Relaxed structures from a DFT study of these cases:
- H2 adsorbed on a full inhibitor layer of aniline (bound by aniline + OH* → C6H6N* + H2O; 3.6 per nm²) on wurtzite CoO(0001) with 5.7 bridging OH per nm² (a model of cobalt's native oxide)
- the reaction C6H6N* + H2 → aniline + H* at a full inhibitor layer of aniline (bound by aniline + OH* → C6H6N* + H2O; 3.6 per nm²) on wurtzite CoO(0001) with 5.7 bridging OH per nm² (a model of cobalt's native oxide)

They can include metastable forms and reference structures, such as a clean host or a free molecule. Learned potentials proposed many of the starting structures, and made any amorphous part.

A slab (C30Co48H43N5O51), relaxed in r2SCAN+rVV10 with the first 40 atoms held:
177
Lattice="12.7368 0 0 -6.3684 11.0304 0 0 0 30" pbc="T T F"
H 1.754 0.906 6
H 8.122 0.905 6.001
H 0.161 3.662 6
H 6.529 3.664 6.001
H -1.429 6.42 6.001
H 4.937 6.42 6
H -3.023 9.176 6.001
H 3.343 9.177 6.001
O 1.616 0.841 6.953
O 7.983 0.842 6.953
O 4.662 0.851 7.036
O 11.029 0.853 7.035
O 0.023 3.599 6.952
O 3.07 3.609 7.035
O 6.391 3.6 6.953
O 9.437 3.61 7.036
O -1.568 6.356 6.953
O 1.477 6.366 7.035
O 4.799 6.357 6.953
O 7.845 6.368 7.035
O -3.161 9.113 6.953
O -0.115 9.124 7.035
O 3.206 9.114 6.953
O 6.253 9.125 7.036
Co -0.131 1.685 7.573
Co 6.237 1.686 7.574
Co -1.722 4.443 7.574
Co 4.645 4.444 7.575
Co -3.314 7.199 7.574
Co 3.053 7.201 7.575
Co -4.906 9.958 7.574
Co 1.461 9.959 7.574
Co 3.227 1.888 7.74
Co 9.595 1.89 7.74
Co 1.635 4.645 7.739
Co 8.002 4.647 7.74
Co 0.044 7.403 7.741
Co 6.411 7.405 7.74
Co -1.549 10.16 7.74
Co 4.818 10.162 7.739
O -0.059 1.835 9.543
O 6.357 1.892 9.5
O 4.694 4.514 9.543
O 3.219 7.347 9.481
O -3.18 7.375 9.528
O 1.502 10.048 9.524
O -4.783 10.15 9.524
O -1.655 4.571 9.561
O 3.148 1.825 9.701
O 9.512 1.859 9.671
O 1.561 4.551 9.695
O 7.945 4.611 9.697
O -0.023 7.348 9.701
O 6.356 7.407 9.68
O -1.564 10.094 9.701
O 4.791 10.151 9.666
Co 7.904 0.883 10.112
Co 4.767 6.371 10.12
Co 3.161 9.199 10.086
Co 4.805 0.945 10.247
Co -1.646 6.404 10.249
Co 1.63 6.439 10.192
Co -3.231 9.211 10.228
Co 1.503 0.923 10.269
Co -0.077 3.642 10.265
Co 6.318 3.687 10.251
Co 7.974 6.481 10.269
Co 6.393 9.276 10.344
Co 11.099 0.958 10.37
Co 3.139 3.65 10.411
Co 9.515 3.67 10.404
Co -0.011 9.17 10.442
O 7.869 0.68 12.009
O 4.87 6.225 12.047
O 3.229 9.084 11.983
O 1.806 6.485 12.116
O 1.49 0.964 12.228
O 4.905 1.009 12.188
O -0.033 3.623 12.233
O 6.371 3.665 12.198
O -1.578 6.359 12.213
O 7.929 6.56 12.225
O -3.208 9.211 12.155
O 10.958 0.921 12.277
O 6.434 9.371 12.287
O 3.046 3.633 12.435
O 9.407 3.599 12.371
O -0.06 9.085 12.481
Co 3.41 7.339 12.696
Co 6.27 7.451 12.683
Co 1.681 9.944 12.738
Co 3.173 1.733 12.822
Co 6.541 1.816 12.825
Co -1.679 4.513 12.765
Co 4.761 4.505 12.854
Co 1.464 4.712 12.908
Co 7.884 4.733 12.914
Co 0.104 7.157 12.864
Co -3.155 7.399 12.866
Co -1.672 10.186 12.872
Co -0.118 1.779 12.969
Co 4.695 10.079 12.993
Co 9.257 1.634 13.086
Co -4.702 10.208 13.093
O 4.778 8.107 13.971
O 3.347 0.147 14.071
O 3.045 10.689 14.076
H -1.009 3.812 14.41
N 0.709 5.889 14.406
H 7.436 8.277 14.407
N 7.691 2.104 14.469
H 7.783 3.095 14.706
H 5.502 3.367 14.673
N -2.762 7.708 14.712
H 11.091 1.003 14.788
N -0.736 1.457 14.753
N 7.493 5.169 14.799
H 1.482 6.385 14.849
H 0.393 10.622 14.754
H 4.833 7.841 14.897
H 3.302 0.116 15.034
C 5.212 4.361 15.019
H 2.844 10.611 15.014
C -1.252 4.64 15.096
H 8.141 5.851 15.191
H -1.917 7.378 15.165
C -4.803 8.899 15.152
H 3.173 3.778 15.343
H 1.594 2.488 15.352
C 6.27 5.275 15.356
C -0.265 5.607 15.36
C -3.473 8.538 15.509
C 3.927 4.523 15.57
C 7.007 0.09 15.69
C 7.464 1.419 15.666
H 6.129 9.929 15.702
H 9.74 3.622 15.775
C -0.319 1.79 16.012
C -2.292 4.416 15.991
C -5.58 9.719 15.98
C 0.946 2.366 16.219
C 5.952 6.281 16.313
C 3.627 5.574 16.415
H 4.692 1.462 16.595
C -0.339 6.295 16.581
H 6.742 6.949 16.642
C -2.964 9.089 16.708
H 3.979 1.546 16.8
H 2.633 5.679 16.834
C 4.673 6.424 16.812
H 0.431 7.024 16.82
C 7.673 2.046 16.908
H 7.968 3.09 16.922
H 0.152 9.402 16.857
C 0.487 10.432 16.885
H 10.608 1.168 17.01
H -1.953 8.841 17.004
C 11.598 1.598 17.143
C -5.05 10.25 17.143
C -2.388 5.149 17.164
C 1.364 2.748 17.483
C -1.381 6.061 17.467
H 4.48 7.211 17.535
C -3.737 9.919 17.495
H 2.345 3.192 17.612
H -5.636 10.904 17.771
H 9.539 4.973 17.861
C 7.106 0.024 18.103
C 7.496 1.36 18.1
C -0.713 1.978 18.405
H -1.413 6.605 18.404
H -3.312 10.329 18.405
C 0.54 2.558 18.591
H 7.667 1.877 19.038
H 0.613 10.517 19.034
H 11.366 1.825 19.254
H 0.868 2.858 19.578

A slab (C30Co48H43N5O51), relaxed in r2SCAN+rVV10 with the first 40 atoms held:
177
Lattice="12.7368 0 0 -6.3684 11.0304 0 0 0 30" pbc="T T F"
H 1.754 0.906 6
H 8.122 0.905 6.001
H 0.161 3.662 6
H 6.529 3.664 6.001
H -1.429 6.42 6.001
H 4.937 6.42 6
H -3.023 9.176 6.001
H 3.343 9.177 6.001
O 1.616 0.841 6.953
O 7.983 0.842 6.953
O 4.662 0.851 7.036
O 11.029 0.853 7.035
O 0.023 3.599 6.952
O 3.07 3.609 7.035
O 6.391 3.6 6.953
O 9.437 3.61 7.036
O -1.568 6.356 6.953
O 1.477 6.366 7.035
O 4.799 6.357 6.953
O 7.845 6.368 7.035
O -3.161 9.113 6.953
O -0.115 9.124 7.035
O 3.206 9.114 6.953
O 6.253 9.125 7.036
Co -0.131 1.685 7.573
Co 6.237 1.686 7.574
Co -1.722 4.443 7.574
Co 4.645 4.444 7.575
Co -3.314 7.199 7.574
Co 3.053 7.201 7.575
Co -4.906 9.958 7.574
Co 1.461 9.959 7.574
Co 3.227 1.888 7.74
Co 9.595 1.89 7.74
Co 1.635 4.645 7.739
Co 8.002 4.647 7.74
Co 0.044 7.403 7.741
Co 6.411 7.405 7.74
Co -1.549 10.16 7.74
Co 4.818 10.162 7.739
O 6.354 1.889 9.498
O 4.685 4.51 9.545
O -1.642 4.57 9.548
O -3.177 7.371 9.531
O 3.222 7.354 9.48
O 1.502 10.043 9.521
O -4.78 10.149 9.53
O -0.063 1.843 9.552
O 3.134 1.835 9.702
O 9.513 1.851 9.671
O 1.561 4.546 9.696
O 7.949 4.603 9.697
O -0.02 7.353 9.696
O 6.351 7.409 9.679
O -1.571 10.093 9.7
O 4.794 10.158 9.668
Co 7.9 0.877 10.105
Co 4.765 6.367 10.118
Co 3.164 9.205 10.09
Co 4.791 0.949 10.234
Co 6.311 3.685 10.245
Co -1.635 6.408 10.238
Co 1.63 6.437 10.182
Co -3.23 9.207 10.241
Co 1.498 0.923 10.279
Co -0.068 3.644 10.291
Co 7.969 6.48 10.256
Co 6.391 9.278 10.349
Co 11.099 0.96 10.389
Co 3.132 3.654 10.437
Co 9.526 3.664 10.375
Co -0.013 9.172 10.442
O 7.851 0.661 11.996
O 4.871 6.214 12.045
O 3.229 9.103 11.988
O 1.803 6.492 12.094
O 1.468 0.967 12.24
O 4.869 1.011 12.172
O 6.357 3.651 12.188
O -1.542 6.323 12.213
O 7.913 6.554 12.209
O -3.196 9.172 12.173
O 10.953 0.926 12.297
O -0.008 3.67 12.287
O 6.428 9.375 12.294
O 9.383 3.559 12.362
O 3.032 3.645 12.466
Co -1.724 4.447 12.531
O -0.076 9.085 12.473
Co 3.414 7.343 12.659
Co 6.259 7.452 12.68
Co 1.663 9.936 12.75
Co 3.149 1.74 12.836
Co 6.512 1.791 12.808
Co 4.76 4.499 12.873
Co 7.864 4.724 12.884
Co 0.104 7.167 12.908
Co -3.147 7.343 12.851
Co -1.676 10.192 12.858
Co -0.129 1.814 12.991
Co 1.475 4.764 12.998
Co 4.689 10.084 13.014
Co 9.227 1.596 13.108
Co -4.694 10.197 13.086
O 4.766 8.101 13.97
O 3.35 0.142 14.073
O 3.015 10.677 14.093
N 7.633 2.072 14.444
H 7.449 8.231 14.39
N 0.901 6.102 14.45
H 1.777 6.613 14.587
H 7.763 3.062 14.657
H 5.577 3.34 14.654
N -2.794 7.507 14.725
H 11.1 1.034 14.824
N -0.728 1.488 14.769
N 7.561 5.135 14.782
H 0.292 10.62 14.837
H 4.828 7.821 14.892
H 3.268 0.084 15.032
C 5.285 4.326 15.02
H 2.795 10.642 15.031
H 8.212 5.83 15.147
C -4.756 8.84 15.122
H -1.046 4.452 15.151
H -1.962 7.142 15.177
H 1.616 2.515 15.302
H 9.658 3.643 15.262
H 10.112 3.068 15.401
H 3.265 3.71 15.394
C 6.342 5.244 15.35
C -3.455 8.402 15.499
C 4.015 4.462 15.61
H 6.242 10 15.633
C 7.419 1.432 15.669
C 0.261 6.053 15.7
C 6.925 0.121 15.751
C -0.78 5.155 15.934
C -5.479 9.739 15.916
C -0.285 1.836 16.014
C 0.993 2.397 16.188
C 6.033 6.248 16.309
C 3.727 5.496 16.477
H 6.822 6.923 16.622
H 1.436 7.639 16.556
C 0.632 6.929 16.73
C -2.921 8.938 16.691
H 8.016 3.133 16.843
C 4.766 6.367 16.842
C 7.675 2.104 16.879
H 2.744 5.587 16.92
H -1.947 8.595 17.018
H -0.008 9.518 17.001
C 0.374 10.529 16.978
H 10.668 1.22 17.064
C -4.913 10.278 17.059
C 11.662 1.649 17.168
C -1.443 5.142 17.153
H -2.245 4.432 17.312
C 1.457 2.757 17.442
C -3.632 9.857 17.437
H 2.452 3.174 17.548
H 4.577 7.147 17.573
H -5.456 10.989 17.664
C -0.017 6.896 17.957
C 7.482 1.479 18.102
C 7.027 0.166 18.164
C -1.064 6.007 18.174
H -3.188 10.259 18.342
C -0.606 2.017 18.419
C 0.661 2.574 18.571
H 0.293 7.576 18.743
H 7.684 2.028 19.014
H -1.577 5.985 19.127
H 0.508 10.709 19.12
H 11.497 1.867 19.287
H 1.024 2.861 19.55

A slab (C30Co48H41N5O51), relaxed in r2SCAN+rVV10 with the first 40 atoms held:
175
Lattice="12.7368 0 0 -6.3684 11.0304 0 0 0 30" pbc="T T F"
H 1.754 0.906 6
H 8.122 0.905 6.001
H 0.161 3.662 6
H 6.529 3.664 6.001
H -1.429 6.42 6.001
H 4.937 6.42 6
H -3.023 9.176 6.001
H 3.343 9.177 6.001
O 1.616 0.841 6.953
O 7.983 0.842 6.953
O 4.662 0.851 7.036
O 11.029 0.853 7.035
O 0.023 3.599 6.952
O 3.07 3.609 7.035
O 6.391 3.6 6.953
O 9.437 3.61 7.036
O -1.568 6.356 6.953
O 1.477 6.366 7.035
O 4.799 6.357 6.953
O 7.845 6.368 7.035
O -3.161 9.113 6.953
O -0.115 9.124 7.035
O 3.206 9.114 6.953
O 6.253 9.125 7.036
Co -0.131 1.685 7.573
Co 6.237 1.686 7.574
Co -1.722 4.443 7.574
Co 4.645 4.444 7.575
Co -3.314 7.199 7.574
Co 3.053 7.201 7.575
Co -4.906 9.958 7.574
Co 1.461 9.959 7.574
Co 3.227 1.888 7.74
Co 9.595 1.89 7.74
Co 1.635 4.645 7.739
Co 8.002 4.647 7.74
Co 0.044 7.403 7.741
Co 6.411 7.405 7.74
Co -1.549 10.16 7.74
Co 4.818 10.162 7.739
O -0.061 1.836 9.542
O 6.356 1.892 9.5
O 4.695 4.516 9.542
O 3.219 7.35 9.482
O -3.179 7.374 9.529
O 1.502 10.048 9.525
O -4.784 10.15 9.523
O -1.656 4.572 9.561
O 3.151 1.825 9.701
O 9.51 1.86 9.671
O 1.562 4.552 9.694
O 7.946 4.614 9.698
O -0.023 7.347 9.701
O 6.36 7.408 9.681
O -1.562 10.093 9.701
O 4.791 10.154 9.667
Co 7.902 0.883 10.112
Co 4.768 6.374 10.117
Co 3.162 9.201 10.089
Co 6.319 3.689 10.247
Co 1.631 6.44 10.193
Co -3.23 9.212 10.224
Co 1.504 0.924 10.262
Co 4.806 0.943 10.251
Co -0.077 3.644 10.261
Co -1.645 6.404 10.251
Co 7.976 6.483 10.276
Co 6.392 9.277 10.344
Co 11.097 0.961 10.371
Co 3.141 3.651 10.409
Co 9.515 3.672 10.404
Co -0.01 9.169 10.444
O 7.866 0.679 12.009
O 4.871 6.229 12.044
O 3.233 9.088 11.986
O 1.809 6.484 12.118
O 1.492 0.964 12.22
O 4.903 1.001 12.192
O -0.031 3.625 12.229
O 6.372 3.668 12.195
O -1.576 6.359 12.215
O 7.933 6.563 12.234
O -3.213 9.212 12.151
O 10.954 0.931 12.278
O 6.428 9.375 12.288
O 3.049 3.631 12.432
O 9.407 3.6 12.372
O -0.057 9.081 12.484
Co 3.412 7.341 12.698
Co 6.269 7.454 12.685
Co 1.683 9.945 12.742
Co 3.173 1.731 12.82
Co 6.537 1.819 12.82
Co -1.677 4.511 12.765
Co 4.762 4.508 12.847
Co 1.467 4.71 12.908
Co 7.884 4.734 12.917
Co 0.108 7.153 12.866
Co -3.148 7.403 12.87
Co -1.677 10.176 12.878
Co -0.115 1.781 12.957
Co 4.696 10.088 12.999
Co 9.25 1.639 13.085
Co -4.706 10.211 13.086
O 4.778 8.104 13.975
O 3.341 0.15 14.077
O 3.048 10.697 14.077
H -1.002 3.797 14.41
N 0.712 5.881 14.409
H 7.463 8.258 14.388
N 7.677 2.1 14.468
H 7.77 3.087 14.724
H 5.496 3.363 14.657
N -2.725 7.755 14.705
H 0.322 10.641 14.694
H 11.107 1.052 14.818
N -0.693 1.446 14.753
N 7.492 5.156 14.806
H 1.483 6.377 14.854
H 4.834 7.825 14.898
H 3.264 0.097 15.037
C 5.207 4.355 15.012
H 2.849 10.619 15.016
C -1.25 4.628 15.091
C -4.802 8.879 15.15
H 8.139 5.833 15.207
H -1.881 7.432 15.163
H 1.725 2.3 15.271
H 3.161 3.782 15.318
C 6.267 5.264 15.359
C -0.265 5.596 15.359
C -3.465 8.552 15.51
C 6.973 0.069 15.641
C 3.921 4.518 15.557
C 7.461 1.385 15.651
H 6.095 9.845 15.7
H 9.728 3.624 15.752
C -0.224 1.783 15.993
C -2.302 4.414 15.974
C 7.126 9.66 15.985
C 1.09 2.259 16.155
C 5.947 6.266 16.319
C 3.621 5.562 16.411
C -0.345 6.284 16.58
H 6.737 6.931 16.652
C -2.98 9.102 16.72
H 2.627 5.662 16.83
C 4.667 6.408 16.815
H 0.426 7.008 16.827
H 0.121 9.345 16.753
C 0.476 10.367 16.812
C 7.724 1.96 16.908
H 8.045 2.995 16.953
H -1.964 8.883 17.02
H 10.687 1.334 17.051
C 11.712 1.685 17.149
C -2.41 5.153 17.142
C -5.108 10.183 17.163
C 1.577 2.616 17.401
H 2.6 2.963 17.498
C -1.4 6.06 17.455
H 4.474 7.191 17.543
C -3.786 9.892 17.516
H 9.505 4.989 17.828
H -5.718 10.81 17.796
C 0.781 10.937 18.044
C 7.569 1.232 18.079
C -0.534 2.053 18.39
H -1.438 6.608 18.389
H -3.38 10.302 18.436
C 0.771 2.52 18.534
H 7.783 1.709 19.029
H 0.675 10.365 18.958
H 11.557 1.976 19.259
H 1.153 2.803 19.506

A slab (C30Co48H41N5O51), relaxed in r2SCAN+rVV10 with the first 40 atoms held:
175
Lattice="12.7368 0 0 -6.3684 11.0304 0 0 0 30" pbc="T T F"
H 1.754 0.906 6
H 8.122 0.905 6.001
H 0.161 3.662 6
H 6.529 3.664 6.001
H -1.429 6.42 6.001
H 4.937 6.42 6
H -3.023 9.176 6.001
H 3.343 9.177 6.001
O 1.616 0.841 6.953
O 7.983 0.842 6.953
O 4.662 0.851 7.036
O 11.029 0.853 7.035
O 0.023 3.599 6.952
O 3.07 3.609 7.035
O 6.391 3.6 6.953
O 9.437 3.61 7.036
O -1.568 6.356 6.953
O 1.477 6.366 7.035
O 4.799 6.357 6.953
O 7.845 6.368 7.035
O -3.161 9.113 6.953
O -0.115 9.124 7.035
O 3.206 9.114 6.953
O 6.253 9.125 7.036
Co -0.131 1.685 7.573
Co 6.237 1.686 7.574
Co -1.722 4.443 7.574
Co 4.645 4.444 7.575
Co -3.314 7.199 7.574
Co 3.053 7.201 7.575
Co -4.906 9.958 7.574
Co 1.461 9.959 7.574
Co 3.227 1.888 7.74
Co 9.595 1.89 7.74
Co 1.635 4.645 7.739
Co 8.002 4.647 7.74
Co 0.044 7.403 7.741
Co 6.411 7.405 7.74
Co -1.549 10.16 7.74
Co 4.818 10.162 7.739
O -0.006 1.873 9.508
O 6.379 1.894 9.503
O 4.704 4.544 9.548
O -3.208 7.34 9.531
O 3.197 7.407 9.497
O -4.805 10.139 9.515
O 1.486 10.087 9.542
O -1.663 4.564 9.56
O 9.498 1.832 9.678
O 3.16 1.852 9.687
O 1.582 4.582 9.694
O 7.939 4.6 9.702
O -0.025 7.338 9.695
O 6.362 7.389 9.682
O -1.59 10.066 9.687
O 4.746 10.087 9.669
Co 4.738 6.41 10.129
Co 1.531 0.918 10.228
Co 4.811 0.932 10.179
Co 7.883 0.886 10.226
Co 11.152 0.934 10.219
Co -0.056 3.673 10.239
Co -1.651 6.405 10.24
Co 1.637 6.463 10.22
Co -3.256 9.184 10.202
Co 3.096 9.226 10.219
Co 6.31 3.684 10.266
Co 7.957 6.457 10.319
Co 6.378 9.253 10.338
Co 3.154 3.673 10.411
Co 9.51 3.659 10.375
Co -0.016 9.166 10.432
O 11.188 0.934 12.12
O 4.876 0.956 12.101
O 4.817 6.311 12.059
O -3.263 9.144 12.125
O 3.075 9.237 12.146
O 7.871 0.839 12.16
O 1.56 0.93 12.167
O -0.016 3.66 12.196
O 6.323 3.666 12.218
O -1.573 6.366 12.198
O 1.815 6.523 12.151
O 7.895 6.485 12.279
O 6.441 9.351 12.281
O 3.04 3.646 12.434
O 9.415 3.591 12.382
O -0.054 9.097 12.435
Co -1.666 4.53 12.738
Co 3.375 7.462 12.745
Co 6.265 7.452 12.737
Co 3.207 1.732 12.786
Co 9.516 1.667 12.804
Co 4.734 4.572 12.822
Co -1.715 10.125 12.768
Co 0.031 1.824 12.926
Co 6.389 1.837 12.927
Co 1.463 4.737 12.912
Co 0.098 7.177 12.86
Co -3.183 7.346 12.87
Co 4.732 10.138 12.95
Co 7.848 4.651 12.997
Co 1.576 10.129 13.081
Co -4.698 10.195 13.077
O 3.356 0.121 14.02
O 4.786 8.184 13.996
O 9.68 0.076 14.071
H -1.033 3.741 14.347
N 0.653 5.858 14.427
H 7.498 8.244 14.485
H -0.437 10.526 14.492
N -0.435 1.529 14.748
H 5.185 3.599 14.653
N -2.68 7.715 14.673
N 6.845 1.936 14.817
H 11.366 1.152 14.862
N 7.437 5.067 14.875
H 1.412 6.347 14.901
H 4.769 7.982 14.939
H 9.516 0.036 15.021
H 3.316 0.076 14.983
C -1.315 4.564 15.028
C 5.049 4.623 15.023
H -1.828 7.376 15.105
C 0.474 10.588 15.087
H 2.043 2.34 15.159
H 7.164 2.816 15.217
C -4.714 8.88 15.2
H 2.939 4.349 15.311
H 8.157 5.647 15.303
C 6.23 5.346 15.407
C -0.332 5.519 15.355
H 0.583 8.47 15.362
C 7.248 0.861 15.513
C -3.361 8.553 15.49
H 9.632 3.549 15.598
C 3.799 4.954 15.573
C 0.973 9.43 15.689
H 6.235 9.898 15.819
C -2.391 4.319 15.875
C 0.095 1.902 15.952
C -5.457 9.709 16.046
C 1.428 2.34 16.059
C 6.055 6.356 16.395
C 3.654 5.993 16.472
C 8.114 0.908 16.638
C -0.439 6.148 16.607
C -2.786 9.151 16.637
H 6.931 6.895 16.74
C 1.904 9.508 16.718
H 2.688 6.211 16.91
C 4.811 6.667 16.901
H 0.323 6.857 16.916
H -1.747 8.943 16.869
H 8.402 1.877 17.036
H 11.032 1.554 17.078
C -0.668 1.873 17.138
C -2.531 5.017 17.064
H 2.32 8.615 17.166
C -4.872 10.274 17.167
C 2.246 10.778 17.204
C 1.97 2.703 17.282
H 3.009 3.013 17.334
C -1.522 5.901 17.439
C -3.532 9.985 17.447
H 9.359 4.839 17.715
H 4.734 7.445 17.655
H -5.432 10.937 17.809
H 2.931 10.857 18.042
H -3.067 10.432 18.319
C -0.127 2.256 18.353
C 1.202 2.67 18.442
H -1.582 6.417 18.391
H -0.747 2.233 19.243
H 1.627 2.96 19.394

A slab (C24Co48H36N4O51), relaxed in r2SCAN+rVV10 with the first 40 atoms held:
163
Lattice="12.7368 0 0 -6.3684 11.0304 0 0 0 30" pbc="T T F"
H 1.754 0.906 6
H 8.122 0.905 6.001
H 0.161 3.662 6
H 6.529 3.664 6.001
H -1.429 6.42 6.001
H 4.937 6.42 6
H -3.023 9.176 6.001
H 3.343 9.177 6.001
O 1.616 0.841 6.953
O 7.983 0.842 6.953
O 4.662 0.851 7.036
O 11.029 0.853 7.035
O 0.023 3.599 6.952
O 3.07 3.609 7.035
O 6.391 3.6 6.953
O 9.437 3.61 7.036
O -1.568 6.356 6.953
O 1.477 6.366 7.035
O 4.799 6.357 6.953
O 7.845 6.368 7.035
O -3.161 9.113 6.953
O -0.115 9.124 7.035
O 3.206 9.114 6.953
O 6.253 9.125 7.036
Co -0.131 1.685 7.573
Co 6.237 1.686 7.574
Co -1.722 4.443 7.574
Co 4.645 4.444 7.575
Co -3.314 7.199 7.574
Co 3.053 7.201 7.575
Co -4.906 9.958 7.574
Co 1.461 9.959 7.574
Co 3.227 1.888 7.74
Co 9.595 1.89 7.74
Co 1.635 4.645 7.739
Co 8.002 4.647 7.74
Co 0.044 7.403 7.741
Co 6.411 7.405 7.74
Co -1.549 10.16 7.74
Co 4.818 10.162 7.739
O -0.119 1.851 9.529
O 6.319 1.875 9.516
O 4.705 4.538 9.543
O -1.641 4.597 9.547
O 3.245 7.346 9.488
O -3.191 7.365 9.53
O 1.517 10.011 9.517
O -4.81 10.159 9.51
O 3.206 1.816 9.703
O 9.492 1.866 9.668
O 1.563 4.541 9.692
O 7.907 4.646 9.7
O 0 7.336 9.7
O 6.395 7.413 9.698
O -1.54 10.099 9.702
O 4.78 10.148 9.674
Co 7.88 0.85 10.037
Co 1.494 0.967 10.141
Co 4.799 6.388 10.149
Co 3.167 9.186 10.149
Co -1.639 6.426 10.248
Co 1.657 6.431 10.193
Co -3.223 9.225 10.152
Co -0.082 3.652 10.263
Co 6.306 3.678 10.261
Co 9.506 3.714 10.319
Co 4.812 0.909 10.371
Co 11.069 0.944 10.381
Co 3.156 3.651 10.388
Co 7.987 6.495 10.372
Co 6.377 9.277 10.367
Co 0 9.158 10.46
O 7.862 0.618 11.938
O 3.202 9.074 12.043
O 1.455 1.103 12.07
O 4.963 6.234 12.077
O 1.873 6.45 12.12
O -3.312 9.261 12.063
O -0.05 3.628 12.227
O 6.369 3.623 12.215
O -1.569 6.389 12.211
O 4.919 0.894 12.336
O 10.885 0.921 12.303
O 9.425 3.675 12.286
O 8.017 6.558 12.347
O 6.358 9.394 12.322
O 3.074 3.639 12.405
O -0.058 9.045 12.463
Co 3.471 7.326 12.706
Co 3.167 1.741 12.768
Co 6.601 1.771 12.769
Co 9.191 1.764 12.769
Co -1.667 4.552 12.764
Co 0.159 7.124 12.817
Co 6.343 7.471 12.774
Co 1.635 9.938 12.845
Co -4.771 10.325 12.818
Co -0.151 1.78 12.924
Co 4.776 4.508 12.868
Co 1.481 4.684 12.901
Co -3.078 7.516 12.863
Co 7.881 4.674 13
Co -1.754 10.042 13.108
Co 4.599 10.093 13.151
H 7.889 2.024 13.949
O 3.023 0.184 14.029
O 4.826 8.099 14.017
O 2.904 10.383 14.278
H -0.963 3.691 14.429
N 0.686 5.833 14.387
N -2.24 8.386 14.454
H 7.845 8.303 14.646
N -0.631 1.218 14.697
H 5.578 3.233 14.659
H 9.046 0.097 14.848
H 11.13 0.936 14.763
N 7.431 5.161 14.835
H -1.362 8.011 14.809
H 1.434 6.344 14.854
H 4.789 7.838 14.945
H 2.843 0.192 14.977
C 5.213 4.204 15
C -1.269 4.542 15.055
H 1.741 2.184 15.221
H 3.196 3.516 15.249
C -0.333 5.569 15.302
H 8.023 5.875 15.254
C 6.205 5.177 15.376
C 3.903 4.295 15.508
C -4.407 8.772 15.503
C -3.006 8.814 15.549
H 9.676 3.546 15.684
C -2.37 4.355 15.893
C -0.14 1.48 15.951
C 1.149 2.016 16.118
C 5.802 6.149 16.338
C 3.516 5.321 16.35
H 6.473 9.299 16.434
C -0.514 6.349 16.454
C -5.182 9.301 16.528
H 2.504 5.368 16.732
H 6.55 6.844 16.705
H 0.207 7.131 16.678
C -2.413 9.367 16.696
H -1.33 9.422 16.75
C 4.503 6.218 16.794
H 10.831 0.855 17.017
C -2.565 5.179 16.99
C 11.833 1.266 17.116
C -1.61 6.152 17.28
C 1.644 2.332 17.373
H 2.642 2.744 17.466
H 4.243 6.981 17.521
H 9.313 5.042 17.635
C -4.581 9.841 17.656
C -3.191 9.859 17.735
H -1.732 6.781 18.154
C -0.41 1.597 18.367
H -5.183 10.269 18.446
C 0.868 2.132 18.512
H -2.707 10.288 18.605
H 11.706 1.437 19.242
H 1.252 2.389 19.491
